Relaxed crystal structures

ZnSb2O6 (P-31m), relaxed in r2SCAN+rVV10:
{"group": "P-31m", "cell": {"a": 5.177, "c": 4.457}, "sites": [["Zn", "1a", 0, 0, 0], ["Sb", "2d", "1/3", "2/3", 0.5], ["O", "6k", 0.3509, 0, 0.2615]]}

Bi2ZnO6 (P-31m), relaxed in r2SCAN+rVV10:
{"group": "P-31m", "cell": {"a": 5.441, "c": 4.424}, "sites": [["Zn", "1a", 0, 0, 0], ["Bi", "2d", "1/3", "2/3", 0.5], ["O", "6k", 0.339, 0, 0.249]]}

PbZn2SnO6 (R3), relaxed in r2SCAN+rVV10:
{"group": "R3", "cell": {"a": 5.371, "c": 14.029}, "sites": [["Zn", "3a", 0, 0, 0.366], ["Zn", "3a", 0, 0, 0.6415], ["Sn", "3a", 0, 0, 0.1479], ["Pb", "3a", 0, 0, 0.8593], ["O", "9b", 0.2849, 0.9855, 0.2496], ["O", "9b", 0.6869, 0.9884, 0.7492]]}

PbZnTeO6 (P312), relaxed in r2SCAN:
{"group": "P312", "cell": {"a": 5.324, "c": 4.483}, "sites": [["Zn", "1a", 0, 0, 0], ["Pb", "1d", "1/3", "2/3", 0.5], ["Te", "1f", "2/3", "1/3", 0.5], ["O", "6l", 0.3613, 0.031, 0.2589]]}

Ba2Zn3As2O2 (I4/mmm), relaxed in r2SCAN+rVV10:
{"group": "I4/mmm", "cell": {"a": 4.154, "c": 19.713}, "sites": [["Ba", "4e", 0, 0, 0.4109], ["Zn", "2a", 0, 0, 0], ["Zn", "4d", 0, 0.5, 0.25], ["As", "4e", 0, 0, 0.1746], ["O", "4c", 0, 0.5, 0]]}

Ba2ZnO2Te (P4/mmm), relaxed in r2SCAN+rVV10:
{"group": "P4/mmm", "cell": {"a": 4.195, "c": 7.448}, "sites": [["Ba", "2h", 0.5, 0.5, 0.2358], ["Zn", "1a", 0, 0, 0], ["Te", "1b", 0, 0, 0.5], ["O", "2f", 0, 0.5, 0]]}

ZnPdTeO6 (P312), relaxed in r2SCAN:
{"group": "P312", "cell": {"a": 5.088, "c": 4.48}, "sites": [["Zn", "1a", 0, 0, 0], ["Pd", "1d", "1/3", "2/3", 0.5], ["Te", "1f", "2/3", "1/3", 0.5], ["O", "6l", 0.3545, 0.008, 0.2633]]}

ZnRhIO6 (P312), relaxed in r2SCAN:
{"group": "P312", "cell": {"a": 5.101, "c": 4.462}, "sites": [["Zn", "1a", 0, 0, 0], ["Rh", "1d", "1/3", "2/3", 0.5], ["I", "1f", "2/3", "1/3", 0.5], ["O", "6l", 0.3572, 0.0135, 0.2644]]}

ZnPtSeO6 (P312), relaxed in r2SCAN:
{"group": "P312", "cell": {"a": 4.976, "c": 4.437}, "sites": [["Zn", "1a", 0, 0, 0], ["Pt", "1d", "1/3", "2/3", 0.5], ["Se", "1f", "2/3", "1/3", 0.5], ["O", "6l", 0.3666, 0.0242, 0.2702]]}

Ba2Zn3P2O2 (I4/mmm), relaxed in r2SCAN+rVV10:
{"group": "I4/mmm", "cell": {"a": 4.097, "c": 19.43}, "sites": [["Ba", "4e", 0, 0, 0.4086], ["Zn", "2a", 0, 0, 0], ["Zn", "4d", 0, 0.5, 0.25], ["P", "4e", 0, 0, 0.178], ["O", "4c", 0, 0.5, 0]]}
